Relaxed structures from a DFT study of Cu on Zn's site at the I2 stacking fault on (0001) in ZnO (P63mc)

They can include metastable forms and reference structures, such as a clean host or a free molecule. Learned potentials proposed many of the starting structures, and made any amorphous part.

A guest at one site (CuO120Zn119, charge -1, net moment 0.4 μB), relaxed in r2SCAN:
240
Lattice="9.7068 -5.6042 0 0 11.2085 0 -1.6178 -0.934 26.0828" pbc="T T T"
O 4.854 -2.804 1.964
O 8.089 -2.802 1.964
O -0.001 -0.001 1.962
O 3.236 -0.002 1.958
O 6.473 -0.001 1.962
O 1.617 2.802 1.958
O 4.855 2.802 1.958
O 8.09 2.802 1.964
O 0 5.604 1.964
O 3.236 5.605 1.962
O 6.472 5.604 1.964
O 1.618 8.405 1.964
Zn 6.472 -3.737 2.603
Zn 1.619 -0.934 2.599
Zn 4.853 -0.934 2.598
Zn 8.089 -0.935 2.603
Zn 0.001 1.867 2.599
Zn 3.236 1.867 2.593
Zn 6.47 1.867 2.598
Zn 1.619 4.669 2.598
Zn 4.853 4.669 2.598
Zn 8.089 4.67 2.603
Zn 0 7.472 2.603
Zn 3.236 7.472 2.603
O 6.472 -3.737 4.574
O 1.616 -0.933 4.567
O 4.856 -0.933 4.567
O 8.092 -0.936 4.575
O 0.001 1.865 4.567
O 3.236 1.867 4.558
O 6.472 1.865 4.567
O 1.621 4.671 4.567
O 4.851 4.671 4.567
O 8.087 4.668 4.575
O 0 7.472 4.574
O 3.236 7.475 4.575
Zn 4.854 -2.797 5.212
Zn 8.094 -2.806 5.212
Zn 0.001 0 5.209
Zn 3.236 0.007 5.22
Zn 6.471 0 5.209
Zn 1.625 2.798 5.22
Zn 4.847 2.798 5.22
Zn 8.085 2.798 5.212
Zn 0.005 5.601 5.212
Zn 3.236 5.603 5.209
Zn 6.466 5.601 5.212
Zn 1.617 8.411 5.212
O 4.859 -2.806 7.184
O 8.083 -2.805 7.184
O 3.237 -0.057 7.166
O -0.008 -0.005 7.182
O 6.48 -0.005 7.182
O 1.57 2.83 7.166
O 4.901 2.829 7.165
O 8.095 2.799 7.184
O 0 5.61 7.184
O 3.236 5.613 7.182
O 6.472 5.61 7.184
O 1.613 8.402 7.184
Zn 6.471 -3.737 7.816
Zn 1.622 -0.925 7.81
Zn 4.85 -0.925 7.81
Zn 8.097 -0.939 7.81
Zn 0.011 1.866 7.81
Zn 6.459 1.867 7.809
Zn 1.625 4.662 7.81
Zn 4.847 4.66 7.809
Zn 8.082 4.665 7.81
Zn 0 7.471 7.816
Zn 3.236 7.48 7.81
Cu 3.23 1.864 7.856
O 6.471 -3.737 9.794
O 1.615 -0.939 9.791
O 4.856 -0.939 9.791
O 8.089 -0.935 9.789
O -0.005 1.867 9.791
O 3.235 1.867 9.831
O 6.476 1.867 9.791
O 1.616 4.674 9.791
O 4.855 4.673 9.791
O 8.089 4.669 9.789
O 0 7.471 9.794
O 3.236 7.471 9.789
Zn 4.853 -2.803 10.419
Zn 8.089 -2.802 10.419
Zn 0.002 0 10.416
Zn 3.235 0 10.409
Zn 6.47 0 10.416
Zn 1.619 2.8 10.409
Zn 4.851 2.8 10.407
Zn 8.089 2.802 10.418
Zn -0.001 5.603 10.419
Zn 3.236 5.602 10.416
Zn 6.472 5.603 10.418
Zn 1.619 8.405 10.419
O 4.853 -2.805 12.403
O 8.087 -2.802 12.403
O 0 -0.001 12.401
O 3.236 -0.006 12.402
O 6.471 0 12.401
O 1.613 2.804 12.402
O 4.858 2.804 12.401
O 8.091 2.803 12.402
O -0.002 5.604 12.403
O 3.236 5.603 12.401
O 6.473 5.604 12.402
O 1.618 8.403 12.403
Zn 8.091 -4.67 13.031
Zn 3.236 -1.87 13.032
Zn 6.469 -1.868 13.031
Zn 1.621 0.935 13.025
Zn 4.85 0.935 13.025
Zn 8.087 0.935 13.031
Zn -0.001 3.736 13.032
Zn 3.236 3.732 13.025
Zn 6.472 3.736 13.031
Zn 1.618 6.535 13.031
Zn 4.854 6.535 13.031
Zn 0.002 9.341 13.031
O 8.09 -4.67 15.015
O 3.236 -1.87 15.016
O 6.471 -1.869 15.015
O 1.618 0.933 15.012
O 4.854 0.933 15.012
O 8.089 0.934 15.015
O -0.001 3.736 15.016
O 3.236 3.736 15.012
O 6.473 3.736 15.016
O 1.618 6.537 15.015
O 4.854 6.537 15.015
O 0.001 9.34 15.015
Zn 6.472 -3.737 15.642
Zn 1.619 -0.934 15.642
Zn 4.853 -0.934 15.642
Zn 8.088 -0.934 15.643
Zn 0.002 1.868 15.642
Zn 3.236 1.868 15.64
Zn 6.47 1.868 15.641
Zn 1.619 4.668 15.642
Zn 4.853 4.668 15.641
Zn 8.09 4.67 15.643
Zn 0 7.472 15.642
Zn 3.236 7.47 15.643
O 6.472 -3.737 17.621
O 1.619 -0.934 17.621
O 4.854 -0.934 17.621
O 8.089 -0.934 17.622
O 0.001 1.868 17.621
O 3.236 1.868 17.62
O 6.472 1.868 17.621
O 1.619 4.67 17.621
O 4.854 4.67 17.621
O 8.09 4.67 17.622
O 0.001 7.472 17.621
O 3.236 7.471 17.622
Zn 8.09 -4.67 18.249
Zn 3.236 -1.869 18.248
Zn 6.472 -1.868 18.249
Zn 1.619 0.934 18.249
Zn 4.854 0.934 18.248
Zn 8.089 0.934 18.249
Zn 0.001 3.736 18.248
Zn 3.236 3.735 18.248
Zn 6.472 3.736 18.248
Zn 1.618 6.537 18.249
Zn 4.854 6.537 18.249
Zn 0.001 9.34 18.249
O 8.089 -4.671 20.227
O 3.236 -1.869 20.227
O 6.471 -1.869 20.227
O 1.618 0.933 20.227
O 4.854 0.933 20.227
O 8.089 0.934 20.227
O 0 3.736 20.227
O 3.236 3.736 20.227
O 6.471 3.735 20.227
O 1.618 6.538 20.227
O 4.854 6.538 20.227
O 0 9.34 20.227
Zn 6.471 -3.737 20.856
Zn 1.618 -0.935 20.855
Zn 4.854 -0.935 20.855
Zn 8.089 -0.935 20.855
Zn 0 1.868 20.855
Zn 3.236 1.868 20.855
Zn 6.472 1.868 20.855
Zn 1.618 4.67 20.855
Zn 4.854 4.67 20.855
Zn 8.089 4.669 20.855
Zn 0 7.472 20.856
Zn 3.236 7.472 20.855
O 6.471 -3.737 22.833
O 1.618 -0.935 22.833
O 4.854 -0.935 22.833
O 8.089 -0.934 22.833
O 0 1.868 22.833
O 3.237 1.868 22.833
O 6.472 1.868 22.833
O 1.618 4.67 22.833
O 4.854 4.67 22.833
O 8.089 4.67 22.833
O 0 7.472 22.833
O 3.236 7.472 22.833
Zn 8.089 -4.671 23.463
Zn 3.237 -1.869 23.463
Zn 6.472 -1.869 23.463
Zn 1.618 0.934 23.461
Zn 4.855 0.933 23.463
Zn 8.09 0.934 23.464
Zn 0 3.736 23.463
Zn 3.236 3.736 23.463
Zn 6.472 3.736 23.463
Zn 1.618 6.538 23.463
Zn 4.854 6.538 23.464
Zn 0 9.34 23.463
O 8.088 -4.671 25.439
O 3.237 -1.87 25.439
O 6.472 -1.869 25.439
O 1.618 0.933 25.437
O 4.855 0.933 25.439
O 8.089 0.933 25.44
O 0 3.737 25.439
O 3.236 3.737 25.439
O 6.471 3.735 25.439
O 1.618 6.538 25.439
O 4.854 6.538 25.44
O -0.001 9.339 25.439
Zn 6.471 -3.737 26.073
Zn 1.618 -0.935 26.069
Zn 4.854 -0.935 26.072
Zn 0 1.868 26.069
Zn 3.236 1.868 26.069
Zn 6.472 1.867 26.073
Zn -1.618 4.67 26.073
Zn 1.618 4.67 26.072
Zn 4.854 4.67 26.073
Zn 8.089 4.669 26.072
Zn 0 7.471 26.073
Zn 3.236 7.471 26.073

A guest at one site (CuO120Zn119, charge -1, net moment 0.3 μB), relaxed in r2SCAN:
240
Lattice="9.7068 -5.6042 0 0 11.2085 0 -1.6178 -0.934 26.0828" pbc="T T T"
O 4.853 -2.803 1.968
O 8.087 -2.802 1.968
O -0.002 -0.001 1.967
O 3.235 -0.007 1.97
O 6.472 0 1.967
O 1.611 2.806 1.97
O 4.859 2.806 1.97
O 8.09 2.803 1.968
O -0.002 5.605 1.968
O 3.235 5.606 1.967
O 6.472 5.605 1.968
O 1.617 8.405 1.969
Zn 6.471 -3.736 2.592
Zn 1.617 -0.934 2.59
Zn 4.853 -0.934 2.59
Zn 8.089 -0.934 2.592
Zn -0.001 1.868 2.59
Zn 3.235 1.868 2.574
Zn 6.471 1.868 2.59
Zn 1.617 4.671 2.59
Zn 4.853 4.671 2.59
Zn 8.088 4.67 2.592
Zn -0.001 7.472 2.592
Zn 3.235 7.473 2.592
O 6.471 -3.736 4.571
O 1.616 -0.934 4.571
O 4.854 -0.935 4.571
O 8.089 -0.934 4.571
O -0.002 1.868 4.571
O 3.235 1.868 4.561
O 6.472 1.868 4.571
O 1.617 4.672 4.571
O 4.853 4.672 4.571
O 8.088 4.67 4.571
O 0 7.472 4.572
O 3.235 7.473 4.571
Zn 4.853 -2.802 5.198
Zn 8.089 -2.802 5.198
Zn -0.001 0 5.198
Zn 3.235 0.002 5.192
Zn 6.471 0 5.198
Zn 1.619 2.801 5.192
Zn 4.851 2.801 5.192
Zn 8.088 2.802 5.198
Zn 0 5.604 5.198
Zn 3.235 5.604 5.198
Zn 6.471 5.604 5.198
Zn 1.617 8.407 5.198
O 4.853 -2.802 7.176
O 8.088 -2.802 7.176
O -0.001 0 7.175
O 3.235 0 7.171
O 6.471 0 7.175
O 1.618 2.802 7.171
O 4.852 2.802 7.171
O 8.088 2.802 7.176
O -0.001 5.604 7.176
O 3.235 5.604 7.175
O 6.471 5.604 7.176
O 1.617 8.406 7.176
Zn 6.471 -3.736 7.806
Zn 1.618 -0.933 7.805
Zn 4.852 -0.933 7.805
Zn 8.088 -0.934 7.806
Zn 0 1.869 7.805
Zn 3.235 1.868 7.803
Zn 6.47 1.869 7.805
Zn 1.617 4.669 7.805
Zn 4.853 4.669 7.805
Zn 8.088 4.67 7.806
Zn -0.001 7.472 7.806
Zn 3.235 7.472 7.806
O 6.47 -3.736 9.782
O 1.617 -0.934 9.78
O 4.852 -0.934 9.78
O 8.088 -0.934 9.782
O -0.001 1.868 9.78
O 3.235 1.868 9.779
O 6.47 1.868 9.78
O 1.617 4.67 9.78
O 4.852 4.67 9.78
O 8.088 4.67 9.782
O -0.001 7.472 9.782
O 3.235 7.472 9.782
Zn 4.853 -2.802 10.416
Zn 8.088 -2.802 10.416
Zn -0.001 0 10.415
Zn 3.235 0 10.415
Zn 6.47 0 10.416
Zn 1.617 2.802 10.415
Zn 4.852 2.802 10.415
Zn 8.087 2.802 10.416
Zn -0.001 5.604 10.416
Zn 3.235 5.604 10.416
Zn 6.47 5.604 10.416
Zn 1.617 8.407 10.416
O 4.853 -2.802 12.395
O 8.089 -2.802 12.395
O -0.001 0 12.394
O 3.235 0 12.394
O 6.471 0 12.395
O 1.617 2.803 12.394
O 4.852 2.802 12.395
O 8.088 2.802 12.395
O 0 5.605 12.395
O 3.235 5.605 12.395
O 6.47 5.604 12.395
O 1.617 8.407 12.395
Zn 8.088 -4.671 13.031
Zn 3.235 -1.868 13.031
Zn 6.471 -1.868 13.032
Zn 1.617 0.934 13.03
Zn 4.853 0.934 13.031
Zn 8.088 0.934 13.033
Zn -0.001 3.737 13.031
Zn 3.235 3.737 13.031
Zn 6.47 3.736 13.032
Zn 1.617 6.539 13.032
Zn 4.853 6.538 13.033
Zn -0.001 9.34 13.031
O 8.088 -4.67 15.01
O 3.236 -1.868 15.01
O 6.472 -1.868 15.011
O 1.618 0.934 15.008
O 4.854 0.934 15.01
O 8.089 0.934 15.012
O 0 3.738 15.01
O 3.236 3.738 15.01
O 6.47 3.736 15.011
O 1.618 6.54 15.011
O 4.853 6.539 15.012
O -0.001 9.34 15.01
Zn 6.471 -3.736 15.648
Zn 1.618 -0.934 15.643
Zn 4.854 -0.934 15.646
Zn 8.089 -0.933 15.648
Zn -0.001 1.869 15.643
Zn 3.236 1.869 15.643
Zn 6.471 1.868 15.648
Zn 1.618 4.672 15.646
Zn 4.853 4.671 15.648
Zn 8.088 4.67 15.647
Zn 0 7.472 15.648
Zn 3.236 7.472 15.648
O 6.47 -3.735 17.622
O 1.618 -0.935 17.615
O 4.855 -0.934 17.619
O 8.088 -0.933 17.622
O -0.001 1.869 17.615
O 3.237 1.869 17.615
O 6.472 1.869 17.622
O 1.618 4.672 17.619
O 4.854 4.671 17.622
O 8.088 4.67 17.619
O 0 7.472 17.622
O 3.236 7.472 17.622
Zn 1.618 0.935 18.249
Zn 8.09 -4.67 18.256
Zn 3.235 -1.867 18.256
Zn 6.471 -1.868 18.26
Zn 4.852 0.935 18.256
Zn 8.089 0.935 18.261
Zn 0.001 3.736 18.256
Zn 3.235 3.736 18.256
Zn 6.471 3.737 18.26
Zn 1.618 6.539 18.26
Zn 4.853 6.539 18.261
Zn 0.001 9.342 18.256
O 8.089 -4.673 20.225
O 3.238 -1.866 20.225
O 6.474 -1.87 20.234
O 1.617 0.934 20.214
O 4.853 0.931 20.225
O 8.089 0.934 20.234
O 0.002 3.738 20.225
O 3.233 3.738 20.225
O 6.468 3.735 20.234
O 1.618 6.542 20.234
O 4.853 6.539 20.234
O -0.003 9.342 20.225
Zn 6.476 -3.739 20.869
Zn 1.618 -0.925 20.876
Zn 4.853 -0.934 20.865
Zn 8.095 -0.936 20.869
Zn 0.008 1.864 20.876
Zn 3.227 1.864 20.877
Zn 6.466 1.865 20.869
Zn 1.618 4.67 20.865
Zn 4.847 4.668 20.869
Zn 8.089 4.671 20.865
Zn -0.001 7.479 20.869
Zn 3.236 7.479 20.869
O 6.465 -3.739 22.843
O 1.617 -0.989 22.822
O 4.862 -0.939 22.841
O 8.089 -0.928 22.843
O -0.049 1.896 22.822
O 3.282 1.895 22.823
O 6.476 1.865 22.843
O 1.618 4.681 22.841
O 4.853 4.677 22.843
O 8.08 4.665 22.841
O -0.006 7.47 22.843
O 3.241 7.47 22.843
Zn 8.102 -4.672 23.464
Zn 3.23 -1.856 23.464
Zn 6.479 -1.872 23.464
Cu 1.613 0.932 23.529
Zn 4.839 0.933 23.464
Zn 8.089 0.934 23.47
Zn 0.008 3.726 23.464
Zn 3.227 3.725 23.464
Zn 6.463 3.732 23.464
Zn 1.617 6.548 23.464
Zn 4.853 6.538 23.47
Zn 0.005 9.353 23.464
O 8.083 -4.671 25.449
O 3.238 -1.872 25.449
O 6.471 -1.868 25.447
O 4.858 0.934 25.449
O -0.003 3.741 25.449
O 3.237 3.741 25.449
O 6.471 3.736 25.447
O 1.617 6.538 25.447
O -0.004 9.336 25.449
O 1.617 0.934 25.508
O 8.089 0.934 25.451
O 4.853 6.538 25.451
Zn 6.471 -3.735 26.069
Zn -1.617 -0.933 26.067
Zn 1.617 -0.935 26.061
Zn 4.851 -0.933 26.067
Zn 8.088 -0.934 26.069
Zn -0.001 1.869 26.061
Zn 3.236 1.869 26.061
Zn 6.471 1.869 26.069
Zn 1.617 4.668 26.067
Zn 4.854 4.67 26.069
Zn 0 7.472 26.069
Zn 3.234 7.472 26.069

A guest at one site (CuO120Zn119, charge -1, net moment 0.4 μB), relaxed in r2SCAN:
240
Lattice="9.7068 -5.6042 0 0 11.2085 0 -1.6178 -0.934 26.0828" pbc="T T T"
Cu 0.006 0.001 0.049
O 4.853 -2.802 1.97
O 8.086 -2.798 1.972
O 0 0 2.026
O 3.241 0.001 1.972
O 6.471 0 1.974
O 1.621 2.807 1.972
O 4.853 2.802 1.97
O 8.087 2.797 1.972
O 0 5.604 1.97
O 3.236 5.604 1.974
O 6.466 5.605 1.971
O 1.62 8.402 1.972
Zn 6.473 -3.737 2.591
Zn 1.618 -0.934 2.585
Zn 4.854 -0.935 2.593
Zn 8.09 -0.933 2.593
Zn 0 1.869 2.585
Zn 3.234 1.867 2.591
Zn 6.47 1.868 2.593
Zn 1.617 4.671 2.593
Zn 4.853 4.669 2.593
Zn 8.088 4.67 2.584
Zn 0 7.474 2.591
Zn 3.236 7.473 2.593
O 6.47 -3.735 4.573
O 1.623 -0.937 4.575
O 4.855 -0.934 4.575
O 8.089 -0.933 4.575
O 0 1.874 4.575
O 3.237 1.869 4.573
O 6.47 1.867 4.574
O 1.618 4.672 4.575
O 4.852 4.67 4.574
O 8.084 4.667 4.575
O 0 7.471 4.573
O 3.237 7.472 4.575
Zn 4.853 -2.802 5.199
Zn 8.089 -2.802 5.197
Zn 0 0 5.182
Zn 3.236 0 5.197
Zn 6.471 0 5.199
Zn 1.618 2.802 5.197
Zn 4.854 2.802 5.199
Zn 8.089 2.802 5.197
Zn 0 5.604 5.199
Zn 3.236 5.604 5.199
Zn 6.471 5.604 5.197
Zn 1.618 8.406 5.197
O 4.853 -2.802 7.178
O 8.088 -2.802 7.177
O 0 0 7.168
O 3.236 0.001 7.177
O 6.471 0 7.178
O 1.619 2.803 7.177
O 4.853 2.802 7.178
O 8.089 2.801 7.177
O 0 5.604 7.178
O 3.235 5.604 7.178
O 6.47 5.605 7.177
O 1.618 8.405 7.177
Zn 6.471 -3.736 7.805
Zn 1.616 -0.933 7.8
Zn 4.853 -0.934 7.806
Zn 8.089 -0.934 7.806
Zn 0 1.866 7.8
Zn 3.235 1.868 7.805
Zn 6.471 1.868 7.806
Zn 1.618 4.67 7.806
Zn 4.854 4.67 7.806
Zn 8.091 4.671 7.8
Zn 0 7.472 7.805
Zn 3.235 7.472 7.806
O 6.471 -3.736 9.782
O 1.617 -0.934 9.779
O 4.853 -0.934 9.783
O 8.089 -0.934 9.783
O -0.001 1.867 9.779
O 3.235 1.868 9.782
O 6.471 1.868 9.783
O 1.617 4.67 9.783
O 4.853 4.67 9.783
O 8.089 4.67 9.779
O 0 7.472 9.782
O 3.235 7.472 9.783
Zn 4.853 -2.802 10.415
Zn 8.089 -2.803 10.413
Zn 0 0 10.412
Zn 3.234 -0.001 10.413
Zn 6.471 0 10.415
Zn 1.616 2.801 10.413
Zn 4.853 2.802 10.415
Zn 8.089 2.803 10.414
Zn 0 5.604 10.415
Zn 3.235 5.604 10.415
Zn 6.472 5.604 10.414
Zn 1.617 8.407 10.414
O 4.854 -2.802 12.396
O 8.089 -2.802 12.394
O 0 0 12.393
O 3.235 0 12.394
O 6.471 0 12.396
O 1.617 2.802 12.394
O 4.853 2.802 12.396
O 8.089 2.802 12.395
O 0 5.605 12.396
O 3.235 5.604 12.396
O 6.471 5.604 12.394
O 1.618 8.407 12.394
Zn 8.089 -4.67 13.029
Zn 3.236 -1.868 13.03
Zn 6.471 -1.868 13.03
Zn 1.617 0.934 13.029
Zn 4.853 0.933 13.03
Zn 8.089 0.934 13.03
Zn 0 3.736 13.03
Zn 3.235 3.736 13.03
Zn 6.471 3.736 13.029
Zn 1.618 6.539 13.03
Zn 4.853 6.538 13.03
Zn 0 9.34 13.029
O 8.089 -4.67 15.01
O 3.236 -1.868 15.01
O 6.472 -1.868 15.01
O 1.618 0.934 15.01
O 4.853 0.934 15.01
O 8.089 0.934 15.01
O 0 3.737 15.01
O 3.235 3.736 15.01
O 6.471 3.736 15.01
O 1.618 6.538 15.01
O 4.854 6.538 15.01
O 0.001 9.34 15.01
Zn 6.471 -3.736 15.643
Zn 1.619 -0.934 15.643
Zn 4.854 -0.934 15.644
Zn 8.089 -0.934 15.644
Zn 0.001 1.869 15.643
Zn 3.236 1.868 15.644
Zn 6.471 1.868 15.643
Zn 1.618 4.671 15.644
Zn 4.853 4.67 15.643
Zn 8.089 4.67 15.641
Zn 0 7.472 15.643
Zn 3.236 7.473 15.644
O 6.471 -3.735 17.618
O 1.62 -0.933 17.618
O 4.854 -0.934 17.62
O 8.09 -0.935 17.619
O 0.002 1.869 17.618
O 3.237 1.869 17.619
O 6.472 1.867 17.618
O 1.619 4.671 17.62
O 4.853 4.671 17.618
O 8.09 4.671 17.616
O 0.001 7.472 17.618
O 3.236 7.473 17.619
Zn 8.09 -4.669 18.249
Zn 6.471 3.736 18.249
Zn 0.001 9.341 18.249
Zn 3.237 -1.868 18.254
Zn 6.472 -1.867 18.254
Zn 1.619 0.935 18.252
Zn 4.854 0.934 18.254
Zn 8.09 0.934 18.252
Zn 0.001 3.737 18.254
Zn 3.236 3.736 18.254
Zn 1.619 6.538 18.254
Zn 4.853 6.539 18.252
O 8.089 -4.669 20.221
O 3.237 -1.868 20.228
O 6.472 -1.867 20.228
O 1.619 0.935 20.226
O 4.853 0.934 20.228
O 8.089 0.933 20.226
O 0 3.737 20.228
O 3.235 3.736 20.228
O 6.47 3.736 20.221
O 1.619 6.538 20.228
O 4.853 6.539 20.226
O 0.002 9.34 20.222
Zn 6.472 -3.737 20.862
Zn 1.617 -0.934 20.862
Zn 4.854 -0.934 20.866
Zn 8.089 -0.934 20.866
Zn 0 1.867 20.862
Zn 3.236 1.868 20.866
Zn 6.472 1.869 20.862
Zn 1.618 4.67 20.866
Zn 4.855 4.67 20.862
Zn 8.089 4.67 20.855
Zn 0 7.473 20.861
Zn 3.236 7.473 20.866
O 6.469 -3.738 22.831
O 1.618 -0.931 22.831
O 4.854 -0.934 22.839
O 8.089 -0.937 22.839
O 0.003 1.867 22.831
O 3.239 1.87 22.839
O 6.474 1.867 22.831
O 1.618 4.67 22.839
O 4.854 4.673 22.831
O 8.09 4.67 22.821
O -0.002 7.471 22.831
O 3.233 7.474 22.839
Zn 8.089 -4.679 23.483
Zn 3.231 -1.864 23.475
Zn 6.471 -1.874 23.475
Zn 1.618 0.934 23.471
Zn 4.859 0.937 23.475
Zn 8.089 0.934 23.471
Zn 0.001 3.73 23.475
Zn 3.241 3.74 23.475
Zn 6.479 3.741 23.483
Zn 1.613 6.541 23.475
Zn 4.854 6.538 23.471
Zn -0.007 9.345 23.482
O 8.089 -4.615 25.429
O 3.241 -1.865 25.448
O 6.466 -1.865 25.448
O 1.627 0.939 25.446
O 4.854 0.928 25.448
O 8.089 0.924 25.446
O 0.006 3.739 25.448
O 3.23 3.74 25.448
O 6.425 3.709 25.429
O 1.618 6.532 25.448
O 4.845 6.543 25.446
O 0.049 9.312 25.428
Zn 3.228 -3.732 26.07
Zn 6.476 -3.748 26.07
Zn 1.606 -0.932 26.07
Zn 4.854 -0.934 26.076
Zn -0.005 1.857 26.07
Zn 3.244 1.873 26.07
Zn 6.479 1.879 26.07
Zn -1.618 4.661 26.07
Zn 1.618 4.67 26.076
Zn 4.867 4.672 26.07
Zn -0.007 7.482 26.07
